Relaxed structures from a DFT study of these cases:
- an O vacancy with added H near the interface of SiO2 on Si(001) (model 2)
- an O vacancy near the interface of SiO2 on Si(001) (model 2)

They can include metastable forms and reference structures, such as a clean host or a free molecule. Learned potentials proposed many of the starting structures, and made any amorphous part.

A periodic cell (H7O83Si167, charge -1), relaxed in r2SCAN:
257
Lattice="12.1738 0 0 0 12.1738 0 0.0833 -0.0539 29.9199" pbc="T T T"
H 12.115 8.184 0.055
Si 9.064 6.948 0.204
Si 7.024 10.747 0.54
Si 4.101 5.248 0.668
O 7.846 7.933 0.654
Si 0.933 0.409 0.809
O 8.6 5.573 0.92
H 3.52 1.236 1.111
Si 10.054 3.009 1.09
O 3.851 6.799 1.054
Si 11.159 7.756 1.091
O 2.041 11.422 1.136
Si 4.906 1.761 1.219
Si 0.017 4.097 1.221
Si 10.908 11.644 1.253
Si 7.312 8.84 1.937
O 2.98 9.103 1.88
Si 6.141 0.055 2.211
Si 8.729 4.593 2.231
Si 1.131 2.335 2.295
Si 4.734 3.761 2.37
Si 3.533 7.653 2.413
Si 9.917 1.15 2.477
Si 12.05 6.069 2.464
Si 10.987 9.658 2.464
Si 2.507 10.567 2.453
Si 6.736 4.279 3.535
Si 5.581 8.005 3.503
Si 7.925 0.665 3.631
Si 9.025 9.191 3.619
Si 4.345 11.501 3.614
Si 2.953 3.01 3.681
Si 1.79 6.68 3.706
Si 10.267 5.46 3.821
Si 0.63 10.227 3.827
Si 11.642 1.813 3.873
Si 6.125 6.133 4.897
Si 3.673 1.17 4.979
Si 7.308 2.481 4.988
Si 9.631 7.353 5.045
Si 4.933 9.721 5.015
Si 8.484 11 5.014
Si 2.386 4.843 5.054
Si 0.043 12.11 5.132
Si 10.966 3.656 5.159
Si 1.213 8.435 5.169
Si 5.489 1.834 6.349
Si 4.287 5.487 6.309
Si 1.889 0.57 6.422
Si 9.107 3.036 6.432
Si 7.85 6.712 6.409
Si 11.491 7.894 6.435
Si 3.095 9.102 6.4
Si 6.698 10.369 6.405
Si 10.323 11.548 6.404
Si 0.61 4.274 6.488
Si 6.094 0.019 7.746
Si 4.886 3.664 7.711
Si 3.677 7.284 7.744
Si 9.728 1.195 7.775
Si 1.239 2.403 7.78
Si 8.496 4.88 7.767
Si 12.136 6.095 7.819
Si 7.273 8.544 7.773
Si 10.921 9.738 7.78
Si 2.482 10.927 7.777
Si 7.913 0.584 9.135
Si 11.569 1.79 9.136
Si 3.073 3.039 9.105
Si 6.686 4.257 9.13
Si 1.829 6.728 9.115
Si 5.46 7.93 9.136
Si 9.097 9.136 9.138
Si 0.605 10.351 9.101
Si 4.294 11.574 9.129
Si 10.311 5.474 9.159
Si 2.462 4.882 10.432
Si 3.663 1.207 10.492
Si 7.277 2.397 10.48
Si 10.924 3.618 10.481
Si 6.099 6.113 10.474
Si 9.713 7.33 10.495
Si 1.214 8.561 10.486
Si 4.879 9.766 10.51
Si 8.514 10.948 10.532
Si 12.18 12.137 10.521
Si 9.087 2.994 11.845
Si 0.625 4.263 11.751
Si 4.277 5.496 11.811
Si 11.539 7.969 11.837
Si 3.025 9.206 11.845
Si 1.85 0.572 11.873
Si 5.468 1.799 11.877
Si 7.901 6.743 11.862
Si 6.7 10.341 11.907
Si 10.357 11.521 11.908
Si 1.247 2.46 13.119
Si 8.437 4.852 13.132
Si 12.159 6.092 13.068
Si 3.707 7.374 13.108
Si 9.707 1.176 13.238
Si 4.921 3.681 13.181
Si 7.347 8.555 13.302
Si 2.431 10.953 13.348
Si 6.025 12.135 13.28
Si 10.973 9.721 13.354
Si 1.824 6.77 14.336
Si 10.318 5.412 14.357
Si 11.604 1.869 14.466
Si 3.073 3.067 14.472
Si 7.855 0.549 14.617
Si 6.668 4.375 14.604
Si 5.5 7.856 14.552
Si 9.169 9.104 14.78
Si 0.611 10.366 14.783
Si 4.261 11.5 14.771
Si 2.396 4.969 15.655
Si 10.949 3.677 15.806
Si 3.646 1.314 15.938
Si 7.357 2.491 15.858
Si 9.904 7.092 15.886
Si 12.164 0.197 15.994
Si 6.2 6.207 16.019
Si 1.345 8.406 15.983
Si 4.933 9.558 16.1
Si 8.521 10.998 16.146
Si 4.057 6 16.926
Si 0.48 4.78 16.966
O 8.963 6.292 16.999
Si 11.918 7.083 17.07
Si 10.11 0.317 17.198
Si 5.524 2.004 17.199
Si 9.325 2.634 17.167
Si 1.745 1.117 17.309
Si 3.318 8.248 17.287
Si 6.796 9.976 17.526
H 8.921 6.658 17.893
O 5.202 3.313 18.104
H 2.1 0.108 18.337
O 5.979 0.859 18.261
Si 1.372 3.236 18.473
O 11.502 7.513 18.619
O 9.169 3.334 18.671
Si 4.214 4.476 18.652
O 10.469 9.974 18.752
O 3.044 8.529 18.902
Si 5.986 11.599 18.987
O 2.802 3.763 19.071
Si 10.618 11.526 19.236
O 8.971 7.902 19.307
Si 7.407 8.47 19.348
Si 10.493 8.497 19.39
O 6.391 7.207 19.568
O 4.494 11.325 19.582
O 0.415 2.987 19.765
O 12.126 11.753 19.824
O 4.917 5.019 20.012
Si 8.932 3.111 20.253
O 6.96 11.655 20.288
O 8.013 1.812 20.486
Si 2.994 8.328 20.504
O 9.6 11.827 20.474
Si 5.455 6.401 20.632
H 7.327 9.264 20.592
O 2.369 0.052 20.835
O 11.088 8.677 20.878
Si 8.181 0.276 20.961
O 10.32 2.813 21.019
O 8.232 4.389 20.97
O 4.166 7.318 21.011
O 1.519 7.841 20.969
Si 3.671 11.264 20.964
Si 11.915 2.764 21.2
O 3.223 9.744 21.237
Si 0.787 12.131 21.161
Si 0.076 7.9 21.697
O 0.23 1.339 21.777
O 11.708 6.383 21.806
O 6.343 5.957 21.927
O 4.595 11.709 22.211
O 0.139 3.867 22.295
Si 7.341 4.729 22.289
O 0.639 10.99 22.273
H 8.112 0.16 22.421
O 6.566 3.369 22.736
Si 12.011 5.297 22.949
O 0.128 8.632 23.152
Si 12.222 10.207 23.533
O 8.249 5.162 23.569
O 1.148 5.804 23.726
Si 4.604 -0.013 23.753
O 4.952 1.556 23.777
O 10.707 10.733 23.776
O 10.814 5.296 24.02
Si 6.111 2.616 24.094
O 3.143 11.882 24.393
Si 9.429 4.762 24.608
O 5.71 11.382 24.625
O 9.573 3.151 24.734
O 7.34 1.833 24.82
O 8.208 10.622 24.768
O 0.956 10.487 24.855
O 3.241 5.196 25.002
O 5.608 6.343 24.954
O 6.321 8.867 24.953
Si 9.729 11.077 25.017
O 5.505 3.731 25.087
O 9.67 0.517 25.237
Si 1.66 5.4 25.187
Si 6.729 10.379 25.347
Si 8.841 1.897 25.439
Si 4.748 5.082 25.493
Si 2.38 10.963 25.473
O 0.976 3.976 25.604
Si 6.043 7.59 25.883
O 3.298 9.691 25.876
O 9.189 5.439 26.065
O 1.305 6.614 26.205
O 10.31 10.159 26.213
O 2.915 2.458 26.558
O 7.375 7.234 26.727
O 0.452 1.554 26.81
Si 1.377 2.91 26.765
O 4.85 7.9 26.93
O 2.148 11.752 26.863
O 8.764 2.221 27.018
O 6.676 10.531 26.978
O 4.729 5.152 27.11
H 3.622 2.648 27.184
Si 8.276 6.011 27.273
Si 3.727 8.994 27.283
O 12.022 8.495 27.491
Si 1.097 7.426 27.593
Si 11.128 9.866 27.564
Si 0.904 0.226 27.659
O 7.303 4.802 27.765
O 12.006 11.204 27.837
O 2.426 8.297 27.942
O 5.425 2.912 28.08
O 1.135 3.691 28.143
Si 5.765 4.504 28.153
O 5.506 0.291 28.259
O 4.416 10.057 28.306
Si 5.836 10.864 28.354
O 9.28 0.148 28.491
Si 8.872 1.716 28.534
O 9.154 6.582 28.514
O 0.917 6.275 28.735
O 10.003 9.783 28.753
Si 5.859 1.67 29.043
O 1.277 0.735 29.155
O 7.453 1.818 29.295
Si 1.305 4.782 29.302
O 9.873 2.647 29.395
O 5.484 5.13 29.606
Si 9.391 11.09 29.581
O 2.879 4.716 29.746

A periodic cell (H7O83Si167, net moment 1 μB), relaxed in r2SCAN:
257
Lattice="12.1738 0 0 0 12.1738 0 0.0833 -0.0539 29.9199" pbc="T T T"
H 12.121 8.186 0.054
Si 9.067 6.955 0.202
Si 7.027 10.751 0.535
Si 4.1 5.249 0.664
O 7.849 7.939 0.655
Si 0.933 0.412 0.806
O 8.6 5.581 0.921
H 3.52 1.236 1.115
Si 10.054 3.014 1.082
O 3.848 6.799 1.053
Si 11.161 7.761 1.087
O 2.041 11.426 1.136
Si 4.906 1.762 1.215
Si 0.017 4.101 1.216
Si 10.908 11.648 1.251
Si 7.311 8.846 1.933
O 2.978 9.104 1.881
Si 6.142 0.057 2.207
Si 8.727 4.596 2.225
Si 1.128 2.338 2.291
Si 4.731 3.762 2.366
Si 3.531 7.653 2.41
Si 2.507 10.569 2.449
Si 9.915 1.154 2.471
Si 12.047 6.072 2.46
Si 10.988 9.661 2.46
Si 6.732 4.28 3.53
Si 5.58 8.005 3.499
Si 7.924 0.668 3.627
Si 9.025 9.195 3.615
Si 4.346 11.503 3.61
Si 2.95 3.011 3.675
Si 1.786 6.682 3.702
Si 10.264 5.464 3.816
Si 0.629 10.229 3.823
Si 11.639 1.818 3.867
Si 6.121 6.134 4.894
Si 3.669 1.17 4.972
Si 7.304 2.484 4.983
Si 2.383 4.844 5.048
Si 9.629 7.357 5.04
Si 4.929 9.72 5.01
Si 8.482 11.001 5.011
Si 0.038 12.113 5.123
Si 10.963 3.66 5.152
Si 1.211 8.437 5.164
Si 5.483 1.835 6.342
Si 4.282 5.487 6.306
Si 1.882 0.572 6.413
Si 9.104 3.041 6.423
Si 7.847 6.714 6.403
Si 11.489 7.897 6.428
Si 3.092 9.102 6.397
Si 6.695 10.368 6.399
Si 10.323 11.55 6.398
Si 0.606 4.278 6.481
Si 6.087 0.019 7.735
Si 4.878 3.663 7.708
Si 3.671 7.283 7.742
Si 9.728 1.2 7.763
Si 1.235 2.407 7.768
Si 8.493 4.882 7.761
Si 12.133 6.099 7.811
Si 7.269 8.544 7.767
Si 10.921 9.739 7.776
Si 2.468 10.928 7.767
Si 7.91 0.59 9.115
Si 11.569 1.79 9.124
Si 3.062 3.039 9.101
Si 6.681 4.258 9.121
Si 1.823 6.728 9.116
Si 5.455 7.929 9.131
Si 9.095 9.137 9.129
Si 0.602 10.346 9.106
Si 4.279 11.578 9.109
Si 10.31 5.476 9.15
Si 2.453 4.881 10.433
Si 3.646 1.202 10.483
Si 7.277 2.397 10.464
Si 10.932 3.62 10.465
Si 6.097 6.111 10.471
Si 9.714 7.332 10.487
Si 1.202 8.552 10.498
Si 4.853 9.772 10.488
Si 8.513 10.957 10.508
Si 12.177 12.141 10.514
Si 9.096 2.993 11.818
Si 0.62 4.258 11.758
Si 4.273 5.496 11.808
Si 1.845 0.557 11.879
Si 5.46 1.797 11.851
Si 7.902 6.751 11.853
Si 11.524 7.961 11.854
Si 3.018 9.202 11.853
Si 6.671 10.381 11.852
Si 10.349 11.529 11.892
Si 1.253 2.449 13.12
Si 8.47 4.854 13.109
Si 12.152 6.081 13.086
Si 3.68 7.358 13.117
Si 9.713 1.185 13.224
Si 4.9 3.666 13.16
Si 7.327 8.608 13.225
Si 6.009 -0.024 13.266
Si 10.957 9.737 13.349
Si 2.413 10.932 13.369
Si 10.343 5.33 14.379
Si 1.811 6.748 14.364
Si 11.627 1.809 14.463
Si 3.082 3.039 14.484
Si 6.71 4.296 14.547
Si 5.489 7.969 14.513
Si 7.835 0.616 14.581
Si 9.051 9.33 14.709
Si 0.586 10.32 14.808
Si 4.254 11.503 14.766
Si 2.416 4.941 15.663
Si 11.013 3.604 15.815
Si 5.989 6.121 15.805
Si 7.385 2.497 15.883
O 9.201 8.158 15.856
Si 12.163 0.151 16.011
Si 3.657 1.298 15.957
Si 1.241 8.328 16.022
Si 4.894 9.581 16.131
Si 8.45 11.12 16.133
Si 9.857 6.689 16.154
Si 0.547 4.67 17.03
Si 4.009 6.003 17.014
H 8.927 5.945 17.052
Si 10.112 0.302 17.218
Si 5.547 1.992 17.207
Si 9.366 2.615 17.188
Si 11.909 6.914 17.219
Si 1.767 1.026 17.334
Si 3.248 8.263 17.308
Si 6.791 9.986 17.528
O 5.266 3.337 18.077
H 2.146 -0.03 18.306
O 5.992 0.857 18.277
Si 1.429 3.12 18.527
O 9.197 3.344 18.672
Si 4.248 4.429 18.695
O 11.577 7.464 18.738
O 10.567 9.944 18.739
O 3.015 8.546 18.918
Si 5.985 11.594 19.009
O 2.867 3.663 19.092
Si 10.639 11.492 19.247
O 9.007 7.918 19.293
Si 7.443 8.429 19.317
Si 10.527 8.48 19.422
O 6.417 7.157 19.495
O 4.488 11.335 19.587
O 0.478 2.923 19.82
O 12.131 11.794 19.833
O 4.939 4.998 20.038
Si 8.959 3.092 20.256
O 6.957 11.639 20.305
O 8.048 1.78 20.447
Si 3.006 8.333 20.527
O 9.592 11.757 20.464
Si 5.493 6.399 20.614
H 7.293 9.22 20.556
O 2.37 0.05 20.846
O 11.097 8.688 20.918
Si 8.196 0.252 20.96
O 10.349 2.773 21.006
O 8.261 4.363 20.978
O 4.205 7.325 20.971
O 1.541 7.842 21.009
Si 3.679 11.272 20.982
Si 11.935 2.731 21.244
Si 0.791 12.12 21.188
O 3.252 9.745 21.254
Si 0.087 7.897 21.728
O 0.235 1.312 21.844
O 11.723 6.377 21.81
O 6.397 5.977 21.899
O 4.608 11.728 22.215
O 0.135 3.859 22.316
Si 7.366 4.73 22.291
O 0.645 10.944 22.259
H 8.138 0.166 22.421
O 6.563 3.385 22.728
Si 12.021 5.298 22.962
O 0.134 8.616 23.189
Si 12.227 10.197 23.547
O 8.268 5.16 23.571
O 1.167 5.801 23.724
Si 4.614 0.001 23.763
O 4.96 1.571 23.78
O 10.716 10.738 23.775
O 10.827 5.309 24.033
Si 6.122 2.628 24.093
O 3.151 11.89 24.394
Si 9.444 4.766 24.619
O 5.721 11.395 24.629
O 9.595 3.155 24.741
O 7.36 1.841 24.797
O 8.216 10.631 24.766
O 5.618 6.35 24.949
O 0.965 10.5 24.858
O 3.256 5.193 25.002
O 6.329 8.875 24.95
Si 9.738 11.082 25.018
O 5.528 3.74 25.093
O 9.684 0.522 25.236
Si 1.675 5.399 25.189
Si 6.738 10.386 25.348
Si 8.854 1.9 25.436
Si 4.763 5.089 25.495
Si 2.39 10.971 25.477
O 0.986 3.977 25.602
Si 6.052 7.597 25.88
O 3.307 9.697 25.874
O 9.197 5.443 26.072
O 1.317 6.614 26.204
O 10.319 10.161 26.212
O 2.919 2.455 26.567
O 7.382 7.24 26.725
O 0.456 1.555 26.807
Si 1.381 2.91 26.764
O 4.858 7.905 26.926
O 2.158 11.757 26.868
O 8.756 2.221 27.015
O 6.685 10.535 26.979
O 4.741 5.161 27.112
H 3.628 2.658 27.188
Si 8.282 6.019 27.275
Si 3.734 8.997 27.28
O 12.029 8.497 27.489
Si 1.105 7.429 27.59
Si 11.137 9.867 27.562
Si 0.909 0.229 27.658
O 7.312 4.81 27.773
O 12.013 11.206 27.838
O 2.434 8.3 27.94
O 5.433 2.919 28.081
O 1.131 3.693 28.141
Si 5.774 4.511 28.155
O 5.509 0.296 28.256
O 4.422 10.059 28.306
Si 5.838 10.869 28.35
O 9.285 0.15 28.488
Si 8.872 1.718 28.53
O 9.161 6.592 28.515
O 0.922 6.28 28.735
O 10.011 9.785 28.752
Si 5.863 1.673 29.04
O 1.276 0.741 29.155
O 7.457 1.816 29.299
Si 1.307 4.786 29.296
O 9.874 2.651 29.39
O 5.487 5.132 29.611
Si 9.395 11.091 29.575
O 2.88 4.713 29.744

A periodic cell (H7O83Si167, charge +1), relaxed in r2SCAN:
257
Lattice="12.1738 0 0 0 12.1738 0 0.0833 -0.0539 29.9199" pbc="T T T"
H 12.125 8.19 0.055
Si 9.067 6.957 0.2
Si 7.027 10.754 0.531
Si 4.102 5.252 0.661
O 7.85 7.943 0.655
Si 0.933 0.414 0.803
O 8.6 5.586 0.924
H 3.521 1.237 1.121
Si 10.055 3.015 1.079
O 3.854 6.802 1.054
Si 11.161 7.763 1.083
O 2.042 11.429 1.136
Si 4.907 1.764 1.212
Si 0.018 4.103 1.212
Si 10.908 11.65 1.248
Si 7.312 8.85 1.93
O 2.979 9.106 1.883
Si 6.144 0.059 2.204
Si 8.728 4.597 2.223
Si 1.128 2.34 2.287
Si 4.732 3.764 2.363
Si 3.533 7.655 2.407
Si 2.508 10.572 2.446
Si 9.916 1.156 2.469
Si 12.047 6.074 2.456
Si 10.989 9.662 2.457
Si 6.733 4.28 3.527
Si 5.582 8.007 3.498
Si 7.926 0.669 3.624
Si 9.026 9.197 3.612
Si 4.349 11.505 3.606
Si 2.95 3.012 3.67
Si 1.787 6.682 3.697
Si 10.266 5.465 3.813
Si 0.629 10.231 3.819
Si 11.641 1.819 3.863
Si 6.122 6.134 4.889
Si 3.67 1.171 4.967
Si 7.305 2.484 4.979
Si 2.384 4.844 5.043
Si 9.631 7.358 5.035
Si 4.931 9.722 5.006
Si 8.485 11.002 5.008
Si 10.965 3.661 5.148
Si 0.04 12.114 5.119
Si 1.214 8.438 5.16
Si 5.484 1.835 6.337
Si 4.283 5.488 6.3
Si 1.884 0.572 6.408
Si 9.106 3.041 6.418
Si 7.849 6.714 6.397
Si 11.491 7.898 6.423
Si 3.095 9.104 6.393
Si 6.697 10.369 6.394
Si 10.327 11.55 6.396
Si 0.609 4.278 6.476
Si 6.09 0.02 7.73
Si 4.88 3.663 7.701
Si 3.672 7.283 7.735
Si 9.731 1.201 7.758
Si 1.237 2.406 7.763
Si 8.495 4.883 7.754
Si 12.135 6.1 7.805
Si 7.272 8.544 7.761
Si 10.926 9.738 7.773
Si 2.47 10.93 7.764
Si 7.913 0.589 9.108
Si 11.574 1.789 9.12
Si 3.066 3.038 9.094
Si 6.683 4.256 9.113
Si 10.313 5.475 9.144
Si 1.824 6.729 9.109
Si 5.455 7.93 9.122
Si 9.097 9.137 9.122
Si 0.607 10.346 9.104
Si 4.282 11.581 9.106
Si 2.449 4.878 10.422
Si 3.647 1.206 10.482
Si 7.283 2.399 10.457
Si 10.937 3.62 10.459
Si 6.101 6.111 10.458
Si 9.721 7.332 10.479
Si 1.205 8.545 10.496
Si 4.856 9.772 10.48
Si 8.518 10.959 10.501
Si 12.18 12.14 10.511
Si 5.472 1.79 11.847
Si 9.103 2.986 11.81
Si 0.625 4.256 11.758
Si 4.276 5.494 11.793
Si 7.903 6.752 11.839
Si 6.671 10.389 11.84
Si 1.848 0.555 11.876
Si 11.525 7.962 11.852
Si 3.022 9.211 11.85
Si 10.352 11.527 11.888
Si 1.25 2.444 13.118
Si 4.879 3.665 13.149
Si 8.487 4.859 13.088
Si 12.147 6.077 13.081
Si 3.659 7.342 13.103
Si 9.719 1.182 13.221
Si 7.342 8.615 13.203
Si 10.954 9.735 13.347
Si 6.014 12.148 13.268
Si 2.41 10.932 13.372
Si 10.346 5.326 14.384
Si 1.8 6.754 14.371
Si 11.63 1.802 14.466
Si 3.081 3.025 14.489
Si 6.748 4.245 14.53
Si 5.489 8.022 14.495
Si 7.845 0.606 14.578
Si 9.046 9.333 14.711
Si 0.577 10.322 14.808
Si 4.253 11.504 14.764
Si 2.39 4.928 15.647
Si 5.734 6.032 15.596
Si 11.017 3.599 15.813
O 9.162 8.142 15.845
Si 7.396 2.468 15.903
Si 12.158 0.145 16.018
Si 3.654 1.289 15.969
Si 1.213 8.329 16.026
Si 8.45 11.119 16.142
Si 9.828 6.68 16.153
Si 4.885 9.594 16.153
H 8.866 5.937 17.024
Si 0.541 4.666 17.051
Si 3.963 6.025 17.051
Si 10.114 0.295 17.233
Si 5.545 1.982 17.212
Si 9.382 2.61 17.205
Si 11.88 6.905 17.23
Si 1.762 1.011 17.342
Si 3.217 8.29 17.318
Si 6.79 9.997 17.544
O 5.279 3.358 18.041
O 5.98 0.869 18.303
H 2.149 12.131 18.313
Si 1.425 3.099 18.539
O 9.204 3.35 18.676
Si 4.25 4.408 18.698
O 11.562 7.458 18.743
O 10.565 9.94 18.745
O 3.003 8.554 18.924
Si 5.98 11.601 19.03
O 2.875 3.639 19.08
O 8.998 7.921 19.299
Si 7.435 8.429 19.333
Si 10.64 11.485 19.265
Si 10.519 8.48 19.437
O 6.407 7.155 19.48
O 4.484 11.33 19.595
O 0.482 2.914 19.832
O 12.133 11.793 19.838
O 4.934 5.001 20.024
Si 8.962 3.093 20.264
O 6.96 11.638 20.317
O 8.053 1.776 20.436
Si 2.997 8.336 20.54
O 9.591 11.751 20.476
Si 5.491 6.401 20.614
H 7.274 9.213 20.573
O 2.368 0.049 20.848
O 11.091 8.686 20.928
Si 8.199 0.255 20.973
O 10.351 2.771 21.009
O 8.258 4.363 20.977
O 4.198 7.321 20.961
O 1.533 7.846 21.011
Si 3.677 11.274 20.996
Si 0.791 12.115 21.201
Si 11.936 2.727 21.261
O 3.255 9.744 21.265
Si 0.081 7.895 21.742
O 11.722 6.373 21.811
O 0.232 1.305 21.854
O 6.395 5.975 21.89
O 4.611 11.733 22.22
O 0.139 3.859 22.32
Si 7.367 4.729 22.296
O 0.646 10.932 22.26
H 8.139 0.182 22.433
O 6.562 3.386 22.728
Si 12.022 5.298 22.97
O 0.129 8.613 23.199
O 8.27 5.167 23.567
Si 12.225 10.196 23.557
O 1.168 5.806 23.724
Si 4.614 0.005 23.772
O 4.956 1.575 23.781
O 10.715 10.741 23.775
O 10.826 5.31 24.034
Si 6.121 2.63 24.097
O 3.148 11.889 24.392
Si 9.443 4.769 24.621
O 5.722 11.399 24.632
O 9.59 3.158 24.737
O 7.359 1.84 24.795
O 8.216 10.635 24.764
O 5.62 6.353 24.948
O 6.328 8.879 24.949
O 0.964 10.501 24.862
O 3.259 5.197 24.996
Si 9.737 11.085 25.02
O 5.532 3.746 25.093
O 9.684 0.526 25.235
Si 1.678 5.403 25.19
Si 6.739 10.388 25.349
Si 8.852 1.902 25.436
Si 4.764 5.094 25.495
Si 2.391 10.973 25.481
O 0.988 3.981 25.598
Si 6.053 7.601 25.88
O 3.308 9.699 25.876
O 9.195 5.446 26.071
O 1.32 6.617 26.204
O 10.32 10.163 26.211
O 2.921 2.457 26.558
O 7.383 7.246 26.725
O 0.456 1.558 26.805
Si 1.384 2.912 26.759
O 4.858 7.907 26.925
O 2.159 11.761 26.87
O 8.753 2.225 27.014
O 6.687 10.536 26.98
O 4.739 5.165 27.112
H 3.629 2.656 27.18
Si 8.28 6.022 27.275
Si 3.734 8.997 27.282
O 12.03 8.499 27.489
Si 1.107 7.432 27.59
Si 11.139 9.87 27.562
Si 0.908 0.233 27.657
O 7.311 4.813 27.772
O 12.013 11.209 27.839
O 2.435 8.301 27.942
O 5.432 2.921 28.078
O 1.139 3.695 28.138
Si 5.774 4.513 28.153
O 5.508 0.297 28.255
O 4.423 10.06 28.307
Si 5.837 10.871 28.348
O 9.284 0.153 28.487
Si 8.871 1.72 28.528
O 9.161 6.593 28.515
O 0.921 6.282 28.735
O 10.012 9.786 28.752
Si 5.863 1.676 29.035
O 1.275 0.746 29.155
O 7.456 1.817 29.3
Si 1.309 4.788 29.291
O 9.874 2.651 29.39
O 5.489 5.131 29.611
Si 9.395 11.092 29.571
O 2.879 4.716 29.75
